Relaxed structures from a DFT study of interstitial Cu at the Lomer edge dislocation in Si (Fd-3m)

They can include metastable forms and reference structures, such as a clean host or a free molecule. Learned potentials proposed many of the starting structures, and made any amorphous part.

The defect in the dipole's cell (CuSi560, charge +1), relaxed in r2SCAN:
561
Lattice="19.118 -19.3038 -1.9265 19.1181 19.3038 1.9234 0 0 15.3992" pbc="T T T"
Si 19.208 -17.244 -0.002
Si 21.224 -15.861 -0.003
Si 17.4 -15.836 -0.002
Si 15.9 -11.674 -0.001
Si 19.634 -11.735 -0.002
Si 23.474 -11.728 -0.003
Si 12.13 -11.554 -0.003
Si 25.455 -10.364 -0.003
Si 10.202 -10.284 -0.001
Si 14.054 -10.29 -0.003
Si 17.79 -10.313 -0.002
Si 21.557 -10.341 -0.003
Si 8.279 -6.466 -0.001
Si 12.12 -6.466 -0.002
Si 15.829 -6.305 -0.002
Si 19.533 -6.189 -0.003
Si 23.4 -6.162 -0.005
Si 27.36 -6.032 -0.004
Si 31.29 -6.036 -0.002
Si 10.199 -5.232 -0.002
Si 6.496 -5.017 -0.001
Si 13.902 -5.017 -0.002
Si 17.581 -4.811 -0.002
Si 21.398 -4.802 -0.002
Si 25.296 -4.738 -0.005
Si 33.349 -4.737 -0.002
Si 29.327 -4.575 0
Si 9.008 -1.239 -0.002
Si 11.388 -1.24 -0.001
Si 5.418 -0.76 -0.001
Si 14.976 -0.761 -0.002
Si 1.55 -0.704 -0.001
Si 18.842 -0.708 -0.001
Si 22.705 -0.671 -0.007
Si 35.918 -0.663 -0.003
Si 26.74 -0.582 0.048
Si 31.985 -0.545 0
Si 18.859 -18.587 1.923
Si 17.588 -14.48 1.923
Si 21.402 -14.491 1.922
Si 19.539 -13.102 1.922
Si 23.402 -13.13 1.922
Si 15.836 -12.985 1.924
Si 10.201 -9.004 1.923
Si 14.054 -9.006 1.922
Si 17.788 -8.977 1.923
Si 21.556 -8.949 1.921
Si 25.455 -8.929 1.922
Si 29.319 -8.922 1.922
Si 8.268 -7.741 1.923
Si 12.132 -7.74 1.923
Si 15.898 -7.618 1.922
Si 19.633 -7.556 1.922
Si 23.475 -7.564 1.921
Si 27.382 -7.479 1.922
Si 10.198 -3.987 1.924
Si 6.589 -3.716 1.924
Si 13.808 -3.717 1.923
Si 17.388 -3.456 1.923
Si 21.214 -3.432 1.922
Si 25.151 -3.351 1.925
Si 33.477 -3.34 1.923
Si 29.337 -3.118 1.927
Si 8.51 -2.472 1.923
Si 11.887 -2.473 1.924
Si 4.993 -2.092 1.924
Si 15.403 -2.093 1.923
Si 19.197 -2.049 1.924
Si 23.053 -2.015 1.925
Si 35.58 -2.015 1.922
Si 31.583 -1.891 1.926
Si 7.945 1.901 1.923
Si 12.451 1.9 1.923
Si 3.946 2.027 1.924
Si 16.451 2.027 1.924
Si 20.308 2.06 1.926
Si 24.114 2.131 1.942
Si 34.533 2.105 1.923
Si 27.631 2.489 1.931
Si 31.018 2.488 1.929
Si 10.198 3.116 1.923
Si 6.05 3.349 1.923
Si 14.345 3.348 1.924
Si 18.291 3.444 1.924
Si 22.112 3.472 1.926
Si 25.716 3.743 1.924
Si 32.939 3.731 1.924
Si 29.325 3.997 1.926
Si 8.263 7.488 1.923
Si 12.136 7.488 1.924
Si 16.042 7.576 1.924
Si 19.88 7.575 1.927
Si 23.617 7.632 1.924
Si 27.387 7.757 1.925
Si 10.199 8.931 1.924
Si 14.062 8.939 1.924
Si 17.957 8.966 1.925
Si 21.727 8.993 1.923
Si 25.462 9.017 1.922
Si 23.687 13 1.923
Si 16.122 13.141 1.924
Si 19.984 13.115 1.924
Si 18.121 14.503 1.924
Si 21.935 14.494 1.923
Si 27.064 -1.937 1.968
Si 19.208 -17.244 3.848
Si 21.224 -15.86 3.847
Si 17.4 -15.836 3.848
Si 15.902 -11.673 3.848
Si 19.634 -11.734 3.847
Si 23.475 -11.728 3.846
Si 12.133 -11.55 3.848
Si 25.455 -10.364 3.847
Si 10.203 -10.284 3.848
Si 14.057 -10.288 3.848
Si 17.791 -10.312 3.848
Si 21.557 -10.341 3.846
Si 8.279 -6.467 3.849
Si 12.12 -6.466 3.848
Si 15.828 -6.307 3.848
Si 19.533 -6.189 3.847
Si 23.397 -6.166 3.849
Si 27.356 -6.033 3.847
Si 31.286 -6.034 3.848
Si 10.199 -5.233 3.848
Si 6.497 -5.017 3.849
Si 13.902 -5.017 3.848
Si 17.58 -4.812 3.848
Si 21.398 -4.801 3.848
Si 33.346 -4.736 3.848
Si 9.008 -1.239 3.848
Si 11.389 -1.239 3.849
Si 5.418 -0.76 3.849
Si 14.978 -0.76 3.848
Si 1.549 -0.704 3.849
Si 18.848 -0.705 3.848
Si 22.721 -0.66 3.848
Si 35.915 -0.662 3.847
Si 31.975 -0.539 3.849
Si 7.552 0.551 3.849
Si 12.844 0.551 3.848
Si 3.611 0.674 3.849
Si 16.785 0.674 3.848
Si 20.657 0.716 3.849
Si 34.109 0.773 3.847
Si 28.135 1.246 3.848
Si 30.517 1.249 3.848
Si 10.199 4.577 3.848
Si 6.176 4.746 3.848
Si 14.222 4.746 3.849
Si 18.115 4.814 3.849
Si 33.027 5.032 3.848
Si 29.32 5.245 3.85
Si 8.237 6.041 3.848
Si 12.16 6.041 3.849
Si 16.113 6.173 3.849
Si 19.977 6.204 3.849
Si 23.685 6.318 3.848
Si 27.401 6.481 3.849
Si 31.242 6.478 3.847
Si 21.73 10.328 3.848
Si 25.462 10.301 3.848
Si 14.066 10.373 3.849
Si 17.962 10.355 3.85
Si 16.044 11.74 3.85
Si 19.885 11.748 3.848
Si 23.619 11.688 3.847
Si 12.139 11.822 3.85
Si 22.126 15.849 3.848
Si 18.302 15.873 3.848
Si 20.317 17.257 3.848
Si 25.29 -4.742 3.852
Si 29.322 -4.575 3.853
Si 26.669 -0.536 3.856
Si 24.531 0.77 3.85
Si 21.93 4.827 3.851
Si 25.617 5.036 3.853
Si 18.859 -18.587 5.773
Si 17.588 -14.48 5.772
Si 21.402 -14.49 5.772
Si 19.539 -13.101 5.772
Si 23.403 -13.129 5.772
Si 15.836 -12.985 5.772
Si 10.201 -9.004 5.773
Si 14.053 -9.006 5.774
Si 17.788 -8.977 5.773
Si 21.554 -8.952 5.772
Si 25.454 -8.93 5.772
Si 29.319 -8.923 5.772
Si 8.268 -7.741 5.774
Si 12.132 -7.74 5.773
Si 15.897 -7.619 5.774
Si 19.632 -7.556 5.772
Si 23.472 -7.568 5.772
Si 27.381 -7.481 5.772
Si 10.199 -3.987 5.773
Si 6.589 -3.716 5.773
Si 13.809 -3.716 5.773
Si 17.39 -3.455 5.772
Si 21.217 -3.43 5.772
Si 25.165 -3.337 5.771
Si 33.474 -3.338 5.772
Si 29.326 -3.106 5.772
Si 8.511 -2.472 5.773
Si 11.887 -2.472 5.773
Si 4.994 -2.092 5.774
Si 15.404 -2.092 5.772
Si 19.199 -2.048 5.772
Si 23.059 -2.015 5.772
Si 35.579 -2.015 5.771
Si 27.066 -1.897 5.772
Si 31.58 -1.891 5.772
Si 7.945 1.901 5.773
Si 12.451 1.9 5.773
Si 3.945 2.027 5.774
Si 16.452 2.027 5.773
Si 20.308 2.061 5.772
Si 24.106 2.109 5.773
Si 34.532 2.106 5.771
Si 27.631 2.482 5.771
Si 31.012 2.485 5.772
Si 10.198 3.116 5.773
Si 6.05 3.349 5.773
Si 14.346 3.348 5.773
Si 18.292 3.443 5.773
Si 22.117 3.467 5.773
Si 25.709 3.726 5.772
Si 32.935 3.728 5.771
Si 29.32 3.996 5.772
Si 8.263 7.489 5.773
Si 12.136 7.488 5.773
Si 16.043 7.575 5.773
Si 19.884 7.571 5.773
Si 23.619 7.631 5.772
Si 27.389 7.758 5.772
Si 10.2 8.931 5.773
Si 14.063 8.939 5.774
Si 17.959 8.963 5.773
Si 21.729 8.992 5.772
Si 25.463 9.017 5.772
Si 23.687 13 5.772
Si 16.12 13.142 5.774
Si 19.984 13.115 5.773
Si 18.12 14.503 5.773
Si 21.935 14.494 5.773
Si 19.208 -17.244 7.697
Si 21.224 -15.86 7.697
Si 17.401 -15.836 7.697
Si 15.9 -11.674 7.697
Si 19.634 -11.735 7.698
Si 23.474 -11.728 7.697
Si 12.13 -11.554 7.699
Si 25.454 -10.364 7.697
Si 10.202 -10.284 7.698
Si 14.054 -10.29 7.699
Si 17.79 -10.312 7.698
Si 21.557 -10.341 7.698
Si 8.279 -6.466 7.698
Si 12.12 -6.466 7.698
Si 15.829 -6.305 7.697
Si 19.533 -6.189 7.697
Si 23.397 -6.165 7.695
Si 27.356 -6.033 7.696
Si 31.286 -6.034 7.696
Si 10.199 -5.232 7.698
Si 6.496 -5.017 7.698
Si 13.902 -5.017 7.698
Si 17.581 -4.811 7.697
Si 21.398 -4.801 7.696
Si 25.29 -4.742 7.691
Si 33.346 -4.736 7.696
Si 29.322 -4.575 7.691
Si 9.008 -1.239 7.698
Si 11.389 -1.24 7.698
Si 5.418 -0.76 7.699
Si 14.978 -0.76 7.697
Si 1.549 -0.704 7.699
Si 18.848 -0.705 7.697
Si 22.721 -0.66 7.696
Si 35.915 -0.662 7.696
Si 26.669 -0.536 7.689
Si 31.975 -0.539 7.695
Si 7.552 0.551 7.698
Si 12.844 0.551 7.698
Si 3.612 0.674 7.699
Si 16.785 0.674 7.697
Si 20.657 0.716 7.696
Si 24.531 0.77 7.695
Si 34.109 0.772 7.695
Si 28.135 1.246 7.694
Si 30.517 1.248 7.695
Si 10.199 4.577 7.698
Si 6.176 4.747 7.698
Si 14.222 4.746 7.698
Si 18.115 4.814 7.697
Si 21.93 4.827 7.695
Si 25.617 5.037 7.691
Si 33.027 5.032 7.694
Si 29.321 5.245 7.694
Si 8.237 6.041 7.698
Si 12.16 6.041 7.698
Si 16.113 6.173 7.698
Si 19.977 6.204 7.697
Si 23.685 6.318 7.696
Si 27.402 6.482 7.695
Si 31.242 6.478 7.696
Si 21.73 10.328 7.697
Si 25.462 10.301 7.697
Si 14.066 10.373 7.698
Si 17.962 10.355 7.697
Si 16.044 11.74 7.698
Si 19.885 11.748 7.698
Si 23.619 11.688 7.697
Si 12.139 11.822 7.698
Si 22.125 15.849 7.698
Si 18.301 15.873 7.698
Si 20.317 17.257 7.697
Si 18.86 -18.587 9.622
Si 17.586 -14.481 9.622
Si 21.401 -14.491 9.622
Si 19.538 -13.102 9.622
Si 23.402 -13.13 9.622
Si 15.835 -12.985 9.622
Si 10.201 -9.004 9.622
Si 14.055 -9.004 9.622
Si 17.788 -8.977 9.623
Si 21.556 -8.949 9.623
Si 25.455 -8.929 9.622
Si 29.319 -8.922 9.622
Si 8.268 -7.74 9.623
Si 12.132 -7.74 9.623
Si 15.898 -7.617 9.622
Si 19.633 -7.556 9.622
Si 23.475 -7.564 9.622
Si 27.382 -7.479 9.621
Si 10.198 -3.987 9.623
Si 6.589 -3.716 9.623
Si 13.808 -3.717 9.623
Si 17.388 -3.456 9.621
Si 21.214 -3.432 9.622
Si 25.151 -3.351 9.619
Si 33.477 -3.34 9.621
Si 29.337 -3.118 9.617
Si 8.51 -2.472 9.623
Si 11.887 -2.472 9.623
Si 4.993 -2.092 9.624
Si 15.403 -2.093 9.622
Si 19.197 -2.049 9.621
Si 23.053 -2.015 9.619
Si 35.58 -2.015 9.621
Si 27.064 -1.937 9.577
Si 31.583 -1.891 9.618
Si 7.945 1.901 9.623
Si 12.451 1.9 9.623
Si 3.946 2.027 9.623
Si 16.451 2.027 9.622
Si 20.308 2.06 9.619
Si 24.114 2.131 9.603
Si 34.533 2.105 9.619
Si 27.631 2.489 9.61
Si 31.018 2.487 9.615
Si 10.198 3.116 9.623
Si 6.05 3.349 9.623
Si 14.345 3.348 9.623
Si 18.291 3.444 9.622
Si 22.112 3.472 9.62
Si 25.716 3.743 9.619
Si 32.939 3.731 9.619
Si 29.325 3.997 9.618
Si 8.263 7.488 9.623
Si 12.136 7.488 9.623
Si 16.042 7.576 9.622
Si 19.881 7.575 9.619
Si 23.617 7.632 9.62
Si 27.387 7.757 9.619
Si 10.199 8.931 9.623
Si 14.062 8.939 9.623
Si 17.957 8.965 9.622
Si 21.727 8.993 9.622
Si 25.462 9.017 9.622
Si 23.687 13 9.622
Si 16.12 13.141 9.623
Si 19.984 13.115 9.622
Si 18.12 14.503 9.622
Si 21.935 14.494 9.622
Si 19.206 -17.244 11.547
Si 21.222 -15.86 11.547
Si 17.397 -15.836 11.547
Si 15.9 -11.674 11.547
Si 19.634 -11.735 11.547
Si 23.474 -11.728 11.546
Si 12.132 -11.55 11.547
Si 25.455 -10.364 11.546
Si 10.203 -10.282 11.548
Si 14.057 -10.288 11.547
Si 17.79 -10.313 11.547
Si 21.557 -10.341 11.546
Si 8.279 -6.466 11.548
Si 12.12 -6.466 11.548
Si 15.829 -6.306 11.547
Si 19.533 -6.19 11.547
Si 23.4 -6.162 11.549
Si 27.36 -6.032 11.548
Si 31.29 -6.036 11.545
Si 10.199 -5.232 11.548
Si 6.497 -5.017 11.548
Si 13.902 -5.017 11.548
Si 17.581 -4.811 11.547
Si 21.398 -4.802 11.546
Si 25.296 -4.738 11.549
Si 33.349 -4.737 11.546
Si 29.328 -4.576 11.544
Si 9.007 -1.239 11.548
Si 11.388 -1.24 11.548
Si 5.418 -0.76 11.549
Si 14.976 -0.761 11.547
Si 1.55 -0.704 11.548
Si 18.842 -0.708 11.546
Si 35.918 -0.663 11.545
Si 26.74 -0.582 11.497
Si 31.985 -0.545 11.543
Si 7.552 0.551 11.548
Si 12.843 0.551 11.548
Si 3.612 0.674 11.548
Si 16.781 0.674 11.547
Si 20.647 0.717 11.544
Si 24.486 0.79 11.526
Si 34.113 0.773 11.544
Si 28.159 1.249 11.525
Si 30.54 1.253 11.543
Si 10.198 4.577 11.548
Si 6.175 4.746 11.548
Si 14.22 4.746 11.548
Si 18.111 4.815 11.546
Si 21.921 4.838 11.536
Si 25.614 5.044 11.541
Si 33.026 5.031 11.544
Si 29.313 5.242 11.543
Si 8.237 6.041 11.548
Si 12.159 6.041 11.548
Si 16.11 6.174 11.548
Si 19.969 6.212 11.545
Si 23.681 6.323 11.548
Si 27.399 6.487 11.547
Si 31.239 6.475 11.549
Si 21.729 10.328 11.546
Si 25.462 10.302 11.546
Si 14.066 10.373 11.547
Si 17.962 10.354 11.547
Si 16.044 11.74 11.547
Si 19.885 11.749 11.547
Si 23.619 11.689 11.547
Si 12.139 11.822 11.547
Si 22.126 15.849 11.547
Si 18.302 15.873 11.547
Si 20.317 17.257 11.547
Si 22.705 -0.671 11.551
Si 18.86 -18.587 13.473
Si 17.586 -14.48 13.472
Si 21.401 -14.49 13.472
Si 19.538 -13.101 13.472
Si 23.402 -13.13 13.471
Si 15.835 -12.985 13.473
Si 10.2 -9.004 13.474
Si 14.054 -9.005 13.473
Si 17.787 -8.978 13.472
Si 21.555 -8.951 13.471
Si 25.455 -8.93 13.471
Si 29.32 -8.923 13.471
Si 8.268 -7.74 13.473
Si 12.132 -7.74 13.473
Si 15.898 -7.618 13.472
Si 19.632 -7.557 13.472
Si 23.474 -7.566 13.471
Si 27.383 -7.481 13.471
Si 10.199 -3.987 13.473
Si 6.59 -3.717 13.473
Si 13.809 -3.717 13.473
Si 17.39 -3.456 13.472
Si 21.215 -3.433 13.472
Si 25.169 -3.333 13.471
Si 33.485 -3.342 13.472
Si 29.366 -3.119 13.471
Si 8.511 -2.472 13.473
Si 11.887 -2.472 13.473
Si 4.994 -2.092 13.474
Si 15.404 -2.092 13.472
Si 19.198 -2.047 13.472
Si 23.06 -2.018 13.472
Si 35.584 -2.015 13.471
Si 27.102 -1.92 13.472
Si 31.597 -1.89 13.472
Cu 25.981 0.584 13.472
Si 7.944 1.901 13.473
Si 12.448 1.9 13.473
Si 3.944 2.027 13.473
Si 16.443 2.026 13.473
Si 20.282 2.051 13.472
Si 34.529 2.104 13.471
Si 24.047 2.166 13.472
Si 27.629 2.483 13.47
Si 31.018 2.481 13.471
Si 10.196 3.116 13.473
Si 6.049 3.349 13.473
Si 14.34 3.349 13.473
Si 18.277 3.446 13.473
Si 22.051 3.5 13.472
Si 32.937 3.734 13.471
Si 25.697 3.751 13.472
Si 29.334 3.999 13.472
Si 8.263 7.488 13.473
Si 12.136 7.488 13.473
Si 16.042 7.576 13.473
Si 19.881 7.574 13.473
Si 23.617 7.636 13.472
Si 27.388 7.761 13.472
Si 10.2 8.931 13.473
Si 14.062 8.939 13.473
Si 17.957 8.965 13.473
Si 21.726 8.995 13.472
Si 25.462 9.02 13.472
Si 23.687 13 13.472
Si 16.122 13.141 13.473
Si 19.984 13.114 13.472
Si 18.121 14.503 13.472
Si 21.935 14.494 13.472
Si 7.552 0.551 15.398
Si 12.843 0.551 15.398
Si 3.612 0.674 15.399
Si 16.781 0.674 15.398
Si 20.647 0.716 15.4
Si 24.486 0.79 15.418
Si 34.113 0.772 15.397
Si 28.159 1.249 15.416
Si 30.541 1.253 15.4
Si 10.198 4.577 15.398
Si 6.175 4.746 15.398
Si 14.22 4.746 15.398
Si 18.111 4.815 15.399
Si 21.921 4.838 15.409
Si 25.614 5.045 15.402
Si 33.026 5.031 15.398
Si 29.314 5.243 15.401
Si 8.237 6.041 15.398
Si 12.159 6.041 15.398
Si 16.11 6.174 15.398
Si 19.969 6.212 15.401
Si 23.681 6.323 15.395
Si 27.4 6.487 15.396
Si 31.239 6.476 15.393
Si 21.729 10.328 15.398
Si 25.462 10.302 15.397
Si 14.066 10.373 15.398
Si 17.962 10.354 15.398
Si 16.044 11.74 15.398
Si 19.885 11.749 15.398
Si 23.619 11.689 15.397
Si 12.139 11.823 15.398
Si 22.127 15.849 15.397
Si 18.305 15.872 15.398
Si 20.319 17.257 15.397
